Relaxed structures: amorphous SiO2/HfO2 with an oxide layer of 75% Pm and 25% Ga

Each slab has the added oxide between SiO2 below and HfO2 above. Learned potentials melted, quenched and relaxed it. DFT then relaxed only its middle, for up to 12 steps.

A slab (Ga2Hf24O108Pm6Si24), relaxed in r2SCAN:
164
Lattice="10.5 0 0 0 10.5 0 0 0 29" pbc="T T F"
O 8.34 2.939 5.057
O 9.342 5.638 5.297
O 2.795 9.296 5.488
O 4.373 0.968 5.646
O 0.24 7.899 5.621
O 0.444 3.66 5.656
Si 9.357 4.074 5.743
O 2.63 5.498 5.762
O 7.881 7.636 6.018
O 5.598 9.187 6.068
O 5.832 3.13 6.186
Si 9.432 7.019 6.165
Si 4.148 9.952 6.193
O 2.979 3.093 6.262
Si 1.805 4.212 6.387
O 5.072 6.774 6.355
Si 1.552 8.604 6.36
Si 4.413 2.364 6.494
Si 7.42 2.819 6.466
Si 6.339 7.835 6.632
Si 3.541 6.37 6.81
O 8.438 3.956 7.142
O 2.469 7.542 7.225
O 0.802 9.751 7.224
O 7.462 1.465 7.399
O 9.897 6.681 7.705
O 1.189 4.68 7.844
O 3.784 10.035 7.785
O 4.423 2.023 8.082
O 3.766 5.393 8.085
O 6.7 7.83 8.209
O 9.77 1.144 8.45
Si 0.62 0.262 8.463
O 1.883 1.278 8.464
Si 3.447 0.871 8.647
Si 0.252 5.694 8.705
Si 8.202 1.289 8.854
O 9.885 4.582 9.481
O 7.541 10.483 9.489
O 7.456 5.502 9.577
Si 6.673 6.934 9.578
O 7.989 2.704 9.701
Si 4.125 5.292 9.694
O 0.827 6.737 9.773
O 0.462 10.007 9.909
O 5.152 6.532 9.974
O 3.908 0.409 10.117
Si 8.434 4.262 10.051
O 4.721 3.906 10.349
O 2.785 5.382 10.552
O 7.282 8.037 10.616
Si 7.446 9.623 10.843
Si 1.707 6.436 11.115
Si 10.485 10.487 11.412
O 2.516 7.794 11.468
Si 4.567 0.314 11.58
O 0.124 1.523 11.732
O 8.671 4.412 11.671
O 8.828 9.992 11.68
O 6.125 10.182 11.672
Si 4.816 3.41 11.92
O 4.581 1.822 12.107
O 6.353 3.623 12.322
O 0.855 5.834 12.329
O 0.833 9.515 12.413
O 3.609 9.918 12.509
Si 2.345 8.894 12.644
Si 7.776 3.967 12.958
O 3.807 4.155 12.956
Pm 0.397 3.337 13.195
O 8.127 7.624 13.377
O 8.63 2.81 13.693
Pm 10.365 7.144 14.03
Pm 7.865 9.937 14.05
Ga 6.707 6.741 14.101
O 2.284 8.225 14.086
O 7.575 5.049 14.153
O 5.017 6.06 14.337
Si 4.203 4.646 14.525
O 1.09 2.021 14.771
O 9.739 9.264 14.932
O 10.498 5 14.991
O 6.303 8.403 15.049
O 6.761 1.147 15.136
O 5.049 3.392 15.142
O 2.844 4.966 15.373
O 3.34 0.346 15.598
Pm 7.619 3.235 15.874
Pm 3.603 8.544 15.975
Hf 5.042 1.437 16.16
O 0.842 7.358 16.262
Hf 1.772 1.392 16.437
Hf 1.184 5.241 16.523
Ga 10.321 8.916 16.627
Hf 6.883 8.164 16.978
O 8.069 6.601 17.134
O 5.519 9.998 17.116
O 5.12 7.118 17.231
O 0.946 3.253 17.294
O 0.903 10.222 17.344
O 3.401 2.208 17.411
O 6.066 2.531 17.43
O 8.645 9.336 17.433
O 8.718 2.882 17.807
O 3.261 9.394 18.146
O 2.81 5.911 18.216
O 10.495 5.786 18.312
Hf 4.796 6.153 18.939
Hf 10.316 2.832 19.008
O 6.641 5.315 19.037
Hf 8.53 6.135 19.049
O 6.688 8.437 19.008
Hf 5.092 9.741 19.091
O 1.37 1.417 19.233
Hf 2.955 2.736 19.319
Pm 6.933 2.928 19.406
Hf 8.264 9.806 19.394
Hf 1.895 9.908 19.379
O 6.65 0.516 19.489
Hf 1.469 6.137 19.632
O 1.223 8.109 19.67
O 9.386 0.956 19.834
O 1.405 4.036 19.789
O 4.295 4.231 19.832
O 3.898 0.842 19.886
O 9.117 4.301 19.927
O 4.344 7.836 19.931
O 9.104 7.889 19.884
O 2.76 2.628 21.514
O 8.011 2.628 21.505
O 2.761 6.127 21.516
O 8.012 6.128 21.504
O 2.76 9.63 21.515
O 8.011 9.629 21.505
O 0.038 2.625 21.705
O 5.286 2.624 21.71
O 0.039 6.125 21.703
O 5.286 6.123 21.708
O 0.037 9.624 21.706
O 5.285 9.624 21.71
Hf 4.173 0.874 22.002
Hf 9.425 0.874 21.99
Hf 4.173 4.373 22.001
Hf 9.425 4.375 21.989
Hf 4.174 7.874 22
Hf 9.425 7.874 21.989
Hf 1.508 2.623 23.097
Hf 6.762 2.623 23.091
Hf 1.507 6.123 23.097
Hf 6.761 6.123 23.091
Hf 1.508 9.623 23.098
Hf 6.762 9.623 23.092
O 0.361 0.874 23.518
O 2.802 0.877 23.474
O 5.615 0.873 23.523
O 8.055 0.876 23.462
O 0.36 4.375 23.519
O 2.802 4.374 23.473
O 5.614 4.374 23.522
O 8.054 4.376 23.46
O 0.36 7.873 23.519
O 2.802 7.876 23.471
O 5.614 7.873 23.523
O 8.054 7.875 23.459

A slab (Ga2Hf24O108Pm6Si24), relaxed in r2SCAN:
164
Lattice="10.5 0 0 0 10.5 0 0 0 29" pbc="T T F"
O 9.453 3.037 5.243
O 6.88 1.986 5.253
O 0.9 5.006 5.347
O 8.8 5.603 5.468
O 7.811 8.13 5.488
O 8.746 0.333 5.626
O 3.539 5.602 5.644
O 6.226 5.941 5.747
Si 8.409 1.913 5.829
O 4.389 0.881 5.906
Si 9.922 4.499 5.863
O 1.839 7.519 5.857
O 4.967 3.49 5.952
Si 2.026 5.938 6.11
Si 7.684 6.596 6.09
Si 5.539 1.998 6.176
O 10.185 8.838 6.176
Si 8.664 9.329 6.237
O 2.057 10.131 6.158
Si 4.941 5.082 6.263
Si 1.22 8.806 6.6
Si 3.386 0.126 6.947
O 8.416 2.32 7.4
O 10.035 4.465 7.492
O 3.985 9.291 7.633
O 5.978 1.661 7.722
O 1.813 5.718 7.711
O 7.998 6.759 7.704
O 8.048 9.364 7.757
O 4.933 5.23 7.866
O 3.024 1.074 8.191
O 1.264 8.725 8.221
O 1.68 3.224 8.289
Si 0.859 4.606 8.406
O 5.887 7.891 8.415
Si 7.259 2.281 8.515
Si 7.469 8.053 8.556
Si 4.512 8.521 8.934
Si 2.785 2.369 9.074
O 6.737 3.706 9.111
Si 5.242 4.351 9.18
O 10.226 0.106 9.28
O 4.152 3.174 9.31
O 3.559 7.323 9.477
Si 0.679 9.307 9.601
O 7.862 1.409 9.738
O 0.548 4.926 9.957
O 7.755 8.065 10.128
O 4.832 9.5 10.205
Si 9.224 0.808 10.367
O 10.281 8.185 10.362
O 2.195 1.983 10.504
O 5.057 5.322 10.458
O 1.813 9.753 10.66
Si 3.941 6.449 10.796
O 10.065 1.99 11.098
Si 8.905 8.52 11.174
O 2.606 5.791 11.425
O 8.841 10.129 11.421
Si 1.143 5.105 11.45
Si 1.081 2.166 11.646
Si 4.846 9.115 11.799
O 4.622 7.467 11.858
O 1.27 3.67 12.225
Si 1.985 9.981 12.276
O 0.191 6 12.364
O 8.724 7.71 12.548
O 3.598 9.908 12.515
O 1.448 1.004 12.718
O 6.138 9.383 12.676
O 1.163 8.991 13.179
Si 9.38 6.379 13.269
O 8.231 5.293 13.45
O 8.384 1.257 14.264
Pm 6.15 7.158 14.287
Pm 6.388 0.511 14.377
O 4.183 3.329 14.545
O 4.127 6.881 14.547
Pm 2.042 7.372 14.614
O 10.066 6.735 14.683
O 10.47 2.823 14.789
Pm 8.454 3.513 15.039
Pm 10.401 0.489 15.249
Pm 2.074 3.524 15.246
O 6.22 9.096 15.516
Ga 5.359 3.831 15.75
O 6.531 5.295 15.747
O 6.52 2.349 15.859
O 8.85 9.269 15.948
O 1.004 8.838 16.019
O 1.737 5.656 16.065
O 1.85 1.521 16.199
Ga 9.743 7.703 16.199
O 8.186 7.127 17.245
Hf 7.205 9.147 17.263
O 8.125 0.542 17.542
O 8.134 3.772 17.544
O 2.808 3.72 17.634
O 5.464 3.877 17.678
O 0.196 0.327 17.767
O 5.674 0.305 17.76
O 0.369 3.738 17.85
O 0.159 7.178 17.777
O 5.745 7.325 17.806
Hf 6.831 5.592 17.862
Hf 6.854 2.055 17.963
Hf 1.392 9.044 17.978
Hf 1.638 1.944 18.134
Hf 1.604 5.489 18.055
O 2.751 7.576 18.17
O 2.75 10.421 18.333
Hf 9.422 3.794 19.238
O 8.248 9.014 19.175
Hf 9.332 0.346 19.253
Hf 4.412 0.374 19.297
Hf 4.146 3.792 19.267
Hf 4.384 7.2 19.276
Hf 9.322 7.273 19.332
O 8.235 5.573 19.389
O 3.113 2.062 19.532
O 8.257 2.094 19.506
O 3.077 5.492 19.466
O 5.611 2.114 19.688
O 5.598 5.5 19.684
O 0.269 5.565 19.746
O 0.284 8.991 19.73
O 0.264 1.988 19.758
O 5.144 9.031 19.812
O 4.357 0.29 21.411
O 9.606 0.288 21.408
O 4.356 3.788 21.412
O 9.605 3.783 21.404
O 4.356 7.288 21.411
O 9.604 7.286 21.404
O 1.637 0.287 21.602
O 6.887 0.292 21.606
O 1.636 3.789 21.599
O 6.885 3.79 21.605
O 1.635 7.287 21.604
O 6.885 7.291 21.611
Hf 0.522 2.037 21.885
Hf 5.771 2.041 21.895
Hf 0.523 5.536 21.886
Hf 5.773 5.54 21.896
Hf 0.523 9.037 21.887
Hf 5.774 9.042 21.894
Hf 3.109 0.287 22.994
Hf 8.361 0.29 22.994
Hf 3.107 3.787 22.994
Hf 8.361 3.788 22.992
Hf 3.11 7.287 22.995
Hf 8.363 7.288 22.995
O 1.964 2.04 23.41
O 4.407 2.038 23.371
O 7.216 2.041 23.419
O 9.659 2.038 23.364
O 1.964 5.537 23.416
O 4.408 5.539 23.37
O 7.218 5.539 23.422
O 9.659 5.536 23.36
O 1.965 9.038 23.417
O 4.407 9.037 23.367
O 7.217 9.044 23.421
O 9.659 9.033 23.363

A slab (Ga2Hf24O108Pm6Si24), relaxed in r2SCAN:
164
Lattice="10.5 0 0 0 10.5 0 0 0 30" pbc="T T F"
O 8.882 0.385 5.36
O 0.942 1.291 5.454
O 3.593 0.827 5.587
O 0.524 9.231 5.583
O 6.196 0.616 5.673
O 0.556 6.672 5.814
Si 10.387 0.167 5.94
O 2.601 3.229 6.095
Si 7.65 1.052 6.206
Si 2.325 1.642 6.196
O 7.774 2.646 6.153
O 9.667 4.363 6.311
O 2.803 8.039 6.319
Si 1.197 8.036 6.435
O 5.389 7.23 6.502
Si 4.857 0.524 6.571
O 7.023 5.058 6.576
Si 8.195 3.984 6.932
O 4.294 5.002 6.907
Si 0.125 5.529 6.881
Si 5.708 5.776 7.164
Si 4.173 8.086 7.18
Si 2.924 4.26 7.311
O 4.696 9.592 7.272
O 1.544 5.079 7.541
O 10.269 0.291 7.55
O 7.701 0.554 7.758
O 2.305 1.253 7.799
O 4.858 1.587 7.829
O 9.619 6.216 7.975
O 0.794 8.129 8.033
O 8.339 3.732 8.529
O 8.791 8.791 8.455
Si 8.999 10.402 8.46
Si 3.509 1.893 8.706
O 3.242 3.494 8.716
O 3.883 7.493 8.674
Si 9.894 7.629 8.711
O 5.988 5.991 8.751
Si 4.973 6.879 9.704
O 9.263 0.491 9.948
Si 8.16 3.735 10.145
O 3.725 1.306 10.184
O 9.96 7.245 10.29
O 5.66 8.132 10.435
O 1.152 1.574 10.505
O 6.959 2.821 10.651
O 8.149 5.277 10.685
O 9.525 3.049 10.814
O 4.301 5.955 10.849
Si 10.079 1.525 10.887
Si 2.518 1.342 11.327
Si 8.842 6.604 11.304
O 7.873 7.833 11.644
Si 6.331 8.297 11.922
Pm 5.606 1.785 12.002
O 2.578 10.376 11.981
O 3.021 2.447 12.344
Si 4.778 5.664 12.386
O 9.988 1.103 12.459
O 6.163 9.79 12.466
O 5.146 4.138 12.604
O 9.498 6.116 12.727
O 5.754 6.955 12.806
O 1.218 7.153 13.374
O 3.521 5.878 13.479
O 3.488 8.541 13.557
Si 2.89 10.066 13.56
Ga 10.221 10.239 13.728
Si 10.169 7.092 13.845
O 9.552 8.571 13.88
Si 2.688 7.199 13.991
O 6.271 2.302 14.141
O 3.96 0.622 14.166
Pm 9.711 2.92 14.174
O 1.447 10.053 14.289
Pm 3.564 3.151 14.459
O 9.124 0.774 14.864
O 8.017 4.366 14.873
O 1.313 2.778 15.083
Si 6.642 3.524 15.2
O 10.107 6.417 15.337
O 5.361 4.498 15.366
O 2.722 7.111 15.596
Pm 5.686 0.508 15.789
Pm 5.024 6.716 16.018
O 4.287 2.15 16.459
O 7.021 2.576 16.488
O 9.686 3.286 16.526
Ga 9.177 10.405 16.495
O 4.838 8.966 16.603
Hf 9.025 5.326 16.718
O 0.485 0.155 16.789
O 8.339 8.829 16.786
Hf 0.831 2.076 16.959
Pm 0.996 7.921 17.02
O 7.157 5.916 17.103
O 1.632 5.939 17.842
O 8.487 0.774 17.944
O 4.381 5.896 18.036
O 2.389 2.446 18.13
O 9.656 6.777 18.114
O 5.534 0.524 18.159
Hf 8.096 2.739 18.25
O 2.519 9.186 18.311
Hf 4.508 2.273 18.445
Hf 4.632 9.227 18.549
O 9.024 4.477 18.62
O 6.183 3.582 18.738
O 6.157 7.854 18.671
Hf 8.195 8.143 18.655
O 10.442 2.157 18.892
Hf 6.147 5.606 18.887
O 10.249 9.156 19.084
Hf 2.672 5.784 19.423
Hf 9.524 0.462 19.772
O 3.646 0.904 19.838
O 3.65 3.88 19.817
O 3.626 7.688 19.913
Hf 1.749 2.423 20.045
O 7.813 6.272 19.964
O 8.019 2.108 20.142
Hf 9.988 5.701 20.081
Hf 1.651 9.042 20.091
O 7.908 9.518 20.083
O 1.071 4.389 20.154
O 1.07 7.09 20.187
O 0.991 0.503 20.485
O 5.503 5.792 20.959
O 5.417 9.378 21.102
O 5.47 2.349 21.227
O 9.009 4.413 21.563
O 9.086 7.414 21.625
O 8.948 0.535 21.735
Hf 4.491 0.624 21.721
O 2.963 2.409 21.795
Hf 4.484 4.07 21.767
O 3.134 5.836 21.775
Hf 4.492 7.604 21.764
O 2.963 9.336 21.755
Hf 7.415 2.361 22.032
Hf 7.414 5.864 22.031
Hf 7.415 9.362 22.034
O 6.526 4.112 22.649
O 6.525 0.612 22.657
O 0.5 2.352 22.688
O 0.499 5.858 22.69
O 6.524 7.612 22.658
O 0.499 9.356 22.699
Hf 9.937 0.61 23.404
Hf 9.938 4.11 23.391
Hf 9.937 7.61 23.4
O 3.577 0.608 23.577
Hf 2.25 2.357 23.624
O 3.579 4.112 23.576
Hf 2.251 5.859 23.626
O 3.581 7.61 23.587
Hf 2.252 9.356 23.63
O 8.72 5.854 23.746
O 8.722 2.36 23.751
O 8.72 9.356 23.757
O 1.211 0.61 24.473
O 1.212 4.105 24.464
O 1.21 7.604 24.471

A slab (Ga2Hf24O108Pm6Si24), relaxed in r2SCAN:
164
Lattice="10.5 0 0 0 10.5 0 0 0 29" pbc="T T F"
O 8.595 2.858 5.15
O 0.786 3.398 5.326
O 10.207 0.818 5.414
O 5.875 2.416 5.471
O 2.65 5.409 5.488
O 3.262 2.797 5.625
O 3.583 8.041 5.698
O 1.741 9.798 5.69
Si 10.053 2.413 5.752
O 4.184 0.282 5.91
Si 2.167 3.931 6.029
Si 7.246 3.088 6.051
O 9.866 8.601 6.108
Si 4.482 1.883 6.155
Si 0.245 10.005 6.224
O 7.181 4.684 6.333
O 5.073 6.066 6.262
Si 3.532 6.531 6.302
O 7.477 7.368 6.3
Si 3.209 9.513 6.286
Si 6.567 6.095 6.837
Si 8.673 8.107 7.132
O 10.048 2.59 7.362
O 7.49 2.323 7.46
O 4.572 2.184 7.744
O 2.063 4.099 7.664
O 2.935 6.519 7.823
O 0.291 10.341 7.814
O 3.147 9.309 7.888
O 8.343 9.506 7.927
Si 8.811 2.454 8.382
O 8.938 7.068 8.401
O 6.499 6.269 8.458
Si 2.335 5.307 8.734
Si 9.527 10.202 8.824
Si 4.638 1.515 9.219
O 8.97 1.158 9.278
O 8.814 3.78 9.296
O 1.352 7.982 9.337
Si 2.769 8.769 9.339
Si 7.635 6.867 9.435
O 5.21 10.438 9.393
O 0.982 5.535 9.587
O 3.091 1.677 9.699
O 4.02 7.833 9.83
O 3.521 5.223 9.908
O 7.086 8.323 10.123
O 5.62 2.34 10.209
O 9.795 9.45 10.183
Si 0.983 6.903 10.48
Si 6.075 9.63 10.531
O 2.491 9.834 10.506
O 7.893 5.784 10.616
Si 8.57 4.268 10.812
Si 3.796 6.559 10.828
Si 2.547 0.854 10.986
O 7.06 0.331 11.175
Si 6.589 1.921 11.443
O 10.228 7.035 11.449
O 7.682 3.088 11.516
O 2.312 6.896 11.512
O 1.112 1.333 11.579
O 9.797 4.422 11.819
O 5.285 9.109 11.831
O 4.964 6.536 11.94
O 3.755 0.968 12.039
Pm 8.85 8.891 12.053
O 5.903 1.968 12.929
Si 5.456 7.846 12.901
Si 0.544 0.849 13.037
O 9.537 0.261 13.142
Hf 10.199 5.779 13.215
O 7.026 7.885 13.34
Si 4.403 1.55 13.385
O 1.71 10.298 13.582
O 1.531 5.628 13.836
O 10.148 7.774 13.865
O 3.343 2.617 13.99
O 4.344 7.977 14.066
O 0.553 1.978 14.212
Pm 2.072 7.982 14.263
O 8.691 5.427 14.491
O 4.347 0.498 14.627
O 5.321 4.763 14.986
Pm 3.136 4.582 15.14
Hf 2.274 1.044 15.239
Pm 9.079 1.244 15.451
Pm 8.578 8.002 15.5
Hf 7.162 4.83 15.645
O 7.628 10.025 15.751
O 0.496 10.384 15.93
O 7.334 2.78 16.129
O 2.009 6.772 16.228
O 6.96 6.759 16.345
O 2.032 2.751 16.378
Pm 5.399 10.038 16.428
O 2.904 10.291 16.722
O 8.306 4.811 17.445
O 10.109 8.239 17.609
O 10.085 1.424 17.738
O 5.256 1.528 17.73
Ga 6.515 2.944 17.822
O 5.155 8.113 17.787
Hf 1.059 10.091 17.825
O 5.621 4.727 17.891
O 0.424 4.807 17.985
Hf 1.208 6.732 18.005
Ga 6.338 6.615 18.078
Hf 1.137 2.885 18.184
O 2.076 8.552 18.671
O 2.026 1.069 18.849
O 2.878 3.38 18.998
O 2.893 6.217 18.965
O 7.918 10.029 19.046
O 7.814 2.841 19.135
Hf 9.149 4.844 19.146
O 7.848 6.748 19.164
Hf 3.973 1.428 19.314
Hf 3.924 8.171 19.337
Hf 8.947 1.208 19.413
Hf 4.23 4.767 19.406
Hf 9.033 8.378 19.381
O 10.325 3.038 19.839
O 10.362 6.609 19.791
O 10.404 10.036 19.79
O 4.652 10.056 19.755
O 5.184 2.991 19.926
O 5.233 6.575 19.873
O 3.941 1.299 21.488
O 9.191 1.304 21.482
O 3.937 4.802 21.485
O 9.186 4.804 21.483
O 3.939 8.302 21.488
O 9.189 8.296 21.485
O 1.216 1.297 21.684
O 6.468 1.299 21.675
O 1.214 4.799 21.688
O 6.464 4.799 21.676
O 1.216 8.292 21.687
O 6.466 8.299 21.677
Hf 0.102 3.048 21.97
Hf 5.35 3.048 21.966
Hf 0.1 6.545 21.975
Hf 5.35 6.548 21.965
Hf 0.103 10.046 21.969
Hf 5.35 10.049 21.97
Hf 2.687 1.296 23.073
Hf 7.938 1.299 23.065
Hf 2.688 4.796 23.074
Hf 7.934 4.798 23.067
Hf 2.688 8.295 23.076
Hf 7.935 8.297 23.067
O 3.981 3.047 23.439
O 9.229 3.05 23.438
O 3.984 6.548 23.442
O 9.229 6.547 23.447
O 3.981 10.051 23.445
O 9.229 10.051 23.436
O 1.539 3.047 23.5
O 6.787 3.048 23.493
O 1.541 6.546 23.506
O 6.788 6.549 23.491
O 1.539 10.044 23.498
O 6.789 10.049 23.493

A slab (Ga2Hf24O108Pm6Si24), relaxed in r2SCAN:
164
Lattice="10.5 0 0 0 10.5 0 0 0 29" pbc="T T F"
O 8.186 3.61 5.147
O 2.804 2.815 5.166
O 5.684 2.677 5.313
O 4.209 0.537 5.377
O 9.304 6.249 5.403
O 7.726 0.898 5.531
O 0.268 4.088 5.487
O 0.856 7.983 5.588
Si 4.201 2.12 5.739
Si 7.235 2.443 5.821
Si 9.264 4.665 5.82
O 8.827 8.846 5.83
O 6.186 9.282 5.809
O 3.549 8.567 5.896
Si 1.425 3.113 6.057
Si 9.853 7.605 6.14
Si 4.667 9.713 6.197
Si 7.643 9.903 6.222
O 0.707 1.694 6.451
Si 2.077 8.446 6.572
O 1.689 9.894 7.176
O 4.124 2.274 7.344
O 7.365 2.613 7.444
O 1.978 3.761 7.442
O 8.797 4.752 7.375
Si 0.971 0.713 7.734
O 2.145 7.383 7.804
O 10.065 7.369 7.766
O 4.688 10.034 7.786
O 7.71 10.076 7.833
Si 2.926 2.761 8.311
Si 7.881 3.848 8.361
O 10.11 0.345 8.497
O 1.993 1.491 8.741
Si 0.854 7.152 8.769
O 6.672 4.596 9.103
Si 8.63 10.446 9.102
Si 4.56 9.702 9.421
O 8.946 3.321 9.451
O 0.997 5.676 9.485
O 3.204 3.781 9.56
O 2.942 9.636 9.7
O 5.082 8.161 9.851
O 7.903 1.103 9.984
O 0.807 8.241 9.992
Si 1.841 4.434 10.21
O 8.725 9.236 10.166
O 5.187 0.236 10.445
O 0.865 3.147 10.374
Si 1.682 9.478 10.65
Si 8.411 2.455 10.7
Si 6.98 4.9 10.693
O 8.364 5.674 10.814
O 0.883 0.362 11.008
O 5.73 5.821 11.193
Si 5.593 7.45 11.222
O 7.154 3.323 11.339
Si 0.661 1.947 11.484
O 2.062 5.017 11.706
O 6.99 8.048 11.722
Si 8.347 8.922 11.721
O 9.556 2.104 11.767
Pm 10.143 5.993 11.993
O 2.142 8.93 12.127
O 9.618 8.196 12.43
Pm 5.609 1.246 12.479
O 4.501 7.678 12.459
O 4.391 2.964 12.592
O 7.992 10.254 12.598
O 1.547 2.293 12.746
Ga 2.795 3.677 12.857
Si 3.487 8.797 13.085
O 4.142 10.187 13.538
O 9.135 5.064 13.571
Pm 0.523 9.226 14.189
Si 7.946 10.309 14.292
O 6.768 0.853 14.525
O 2.836 4.456 14.511
O 2.808 8.245 14.452
O 9.438 0.262 14.794
Si 8.187 4.809 14.847
O 7.554 8.861 14.843
O 7.421 3.437 14.876
O 7.074 6.097 14.961
Pm 4.617 6.266 15.035
O 1.987 1.121 15.384
O 10.072 7.742 15.448
Ga 8.244 7.397 15.65
O 4.363 1.37 15.84
Hf 3.418 10.073 15.801
Hf 2.931 2.928 15.868
O 9.13 5.102 16.141
O 4.831 8.283 16.127
O 4.83 4.312 16.174
Pm 6.356 2.238 16.384
O 1.356 9.443 16.425
Pm 0.061 1.181 16.731
O 1.087 3.365 16.7
O 8.527 7.328 17.492
Hf 0.009 8.273 17.478
O 9.147 2.817 17.718
Hf 10.264 4.545 17.666
O 3.446 3.092 17.832
O 0.673 6.373 17.825
O 3.493 6.439 17.779
O 3.747 9.877 17.794
O 9.395 9.947 17.77
Hf 4.879 8.094 18.141
Hf 4.763 4.707 18.171
O 7.062 1.091 18.373
O 6.014 6.312 18.369
O 6.307 3.562 18.478
O 1.33 1.126 18.772
O 1.306 8.412 19.114
O 6.569 8.671 19.053
Hf 7.941 2.8 19.29
O 1.13 4.477 19.346
Hf 2.134 6.421 19.296
Hf 7.786 6.765 19.255
Hf 8.051 10.08 19.252
Hf 2.309 2.8 19.411
Hf 2.518 10.073 19.38
O 8.756 4.871 19.476
O 3.724 8.2 19.839
O 3.62 1.249 19.941
O 3.651 4.757 19.868
O 9.046 8.229 19.869
O 9.055 1.226 19.964
O 2.524 2.993 21.484
O 7.775 3.001 21.487
O 2.529 6.499 21.483
O 7.777 6.497 21.489
O 2.527 10.004 21.488
O 7.778 9.998 21.488
O 5.053 2.996 21.681
O 10.302 2.999 21.684
O 5.055 6.499 21.685
O 10.305 6.497 21.677
O 5.057 9.998 21.679
O 10.304 9.998 21.686
Hf 3.938 1.247 21.971
Hf 9.19 1.247 21.972
Hf 3.942 4.747 21.967
Hf 9.189 4.748 21.972
Hf 3.943 8.249 21.969
Hf 9.191 8.247 21.972
Hf 1.276 2.996 23.071
Hf 6.523 2.997 23.072
Hf 1.277 6.496 23.067
Hf 6.527 6.497 23.075
Hf 1.277 9.997 23.073
Hf 6.526 9.998 23.071
O 2.569 1.249 23.447
O 7.818 1.25 23.442
O 2.571 4.747 23.437
O 7.82 4.749 23.447
O 2.571 8.249 23.439
O 7.821 8.247 23.445
O 0.128 1.248 23.499
O 5.377 1.247 23.498
O 5.378 4.747 23.496
O 0.13 4.75 23.497
O 0.13 8.245 23.498
O 5.38 8.251 23.499

A slab (Ga2Hf24O108Pm6Si24), relaxed in r2SCAN:
164
Lattice="10.5 0 0 0 10.5 0 0 0 29" pbc="T T F"
O 7.322 1.73 5.141
O 6.641 9.567 5.221
O 9.236 10.458 5.25
O 7.495 7.1 5.407
O 0.609 8.67 5.366
O 7.77 4.581 5.459
O 1.306 0.767 5.61
Si 7.697 0.242 5.693
O 10.034 6.24 5.672
O 4.83 7.526 5.809
O 2.22 6.694 5.867
Si 0.179 10.134 5.904
Si 7.357 3.101 6.048
Si 8.454 5.959 6.049
Si 6.352 8.117 5.953
O 3.028 2.708 6.08
O 4.219 4.967 6.169
Si 0.727 7.261 6.167
Si 3.73 6.478 6.433
O 5.844 3.1 6.665
Si 1.938 1.7 6.782
Si 4.263 3.494 6.836
O 8.655 2.882 6.976
O 7.672 0.173 7.328
O 6.643 8.289 7.536
O 0.143 10.117 7.535
O 0.671 2.4 7.582
O 8.443 6.073 7.682
O 0.541 7.594 7.767
O 2.887 0.908 7.868
O 3.634 6.554 8.031
Si 9.725 2.888 8.164
Si 7.491 9.409 8.336
O 3.903 3.24 8.428
Si 0.024 8.908 8.615
O 10.012 4.357 8.798
O 8.901 8.773 8.778
Si 3.656 1.741 9.003
Si 8.606 5.19 9.006
O 7.49 3.939 9.234
O 5.074 1.058 9.254
O 9.21 1.987 9.477
Si 3.734 6.793 9.654
O 6.833 9.779 9.729
O 0.677 9.242 10.002
O 4.954 5.771 10.059
Si 8.003 2.785 10.289
O 2.356 6.214 10.327
Si 6.017 0.463 10.403
O 2.789 1.801 10.363
O 8.486 5.991 10.398
O 4.036 8.213 10.463
O 7.031 1.651 10.855
Pm 9.991 0.003 11.411
O 4.612 3.425 11.392
Si 5.034 4.997 11.468
Si 3.132 2.754 11.62
O 8.567 3.618 11.557
O 5.212 10.353 11.628
O 2.045 3.949 11.693
Si 8.108 5.179 11.781
Si 2.264 5.561 11.808
Si 4.41 8.953 11.929
O 6.5 5.164 12.085
O 8.536 9.311 12.296
O 3.839 5.661 12.405
O 3.132 9.542 12.777
O 1.319 6.239 12.876
O 5.262 7.993 12.902
O 0.932 0.462 12.975
O 3.135 1.867 12.968
O 8.779 5.886 13.015
Si 2.436 0.375 13.453
Pm 7.595 8.131 13.789
O 0.299 3.627 13.912
Hf 10.415 5.732 14.289
O 8.514 2.156 14.74
Pm 4.126 6.748 14.671
O 2.729 0.607 15.04
O 9.448 7.323 15.037
Si 9.808 3.039 15.084
Pm 2.432 3.112 15.167
O 4.243 4.468 15.171
O 7.344 9.765 15.411
O 6.198 6.612 15.533
O 1.492 5.481 15.649
O 9.412 4.517 15.758
O 0.894 9.147 15.753
O 4.131 8.617 15.937
Ga 7.831 0.937 15.954
O 0.335 2.225 16.047
Pm 6.128 4.321 16.32
Ga 10.005 8.316 16.476
O 6.398 1.978 16.578
Hf 2.56 9.646 16.621
Pm 6.212 8.489 17.07
Hf 0.669 5.073 17.429
O 8.998 0.978 17.515
O 1.954 3.35 17.51
O 10.266 6.813 17.739
O 8.711 8.804 17.689
O 3.849 0.336 17.944
O 2.29 8.033 17.88
O 4.593 3.436 17.98
Hf 0.372 1.878 18.112
O 1.318 0.08 18.214
O 9.868 3.73 18.246
O 4.846 6.857 18.296
Hf 5.495 1.568 18.357
O 6.503 10.277 18.497
O 6.995 4.648 18.563
O 1.918 5.429 19.011
Hf 8.305 0.184 19.215
O 7.16 7.549 19.165
Hf 3.072 3.644 19.265
Hf 3.108 7.152 19.313
Hf 9.107 7.423 19.265
O 7.116 2.018 19.502
Hf 8.443 3.579 19.606
Hf 6.068 6.023 19.618
Hf 2.754 0.316 19.66
O 1.747 2.138 19.686
O 9.561 1.792 19.942
O 4.187 1.847 20.035
O 4.199 5.328 20.123
O 9.011 5.502 20.102
O 3.617 8.957 20.114
O 9.439 9.153 20.11
O 0.48 0.167 21.704
O 5.729 0.167 21.694
O 0.479 3.665 21.701
O 5.727 3.67 21.694
O 0.481 7.171 21.7
O 5.729 7.167 21.692
O 3.201 0.171 21.887
O 8.454 0.168 21.894
O 3.198 3.668 21.886
O 8.453 3.669 21.894
O 3.203 7.169 21.894
O 8.451 7.171 21.889
Hf 4.318 1.92 22.173
Hf 9.57 1.919 22.186
Hf 4.315 5.418 22.176
Hf 9.566 5.421 22.179
Hf 4.318 8.92 22.174
Hf 9.57 8.918 22.185
Hf 1.736 0.168 23.285
Hf 6.982 0.167 23.28
Hf 1.732 3.667 23.284
Hf 6.979 3.668 23.28
Hf 1.732 7.168 23.285
Hf 6.979 7.168 23.279
O 5.686 1.921 23.647
O 5.686 8.919 23.648
O 0.437 1.92 23.662
O 2.881 1.919 23.703
O 8.127 1.918 23.707
O 0.434 5.423 23.652
O 2.876 5.414 23.704
O 5.681 5.419 23.651
O 8.124 5.421 23.703
O 0.44 8.917 23.66
O 2.882 8.921 23.703
O 8.128 8.916 23.707
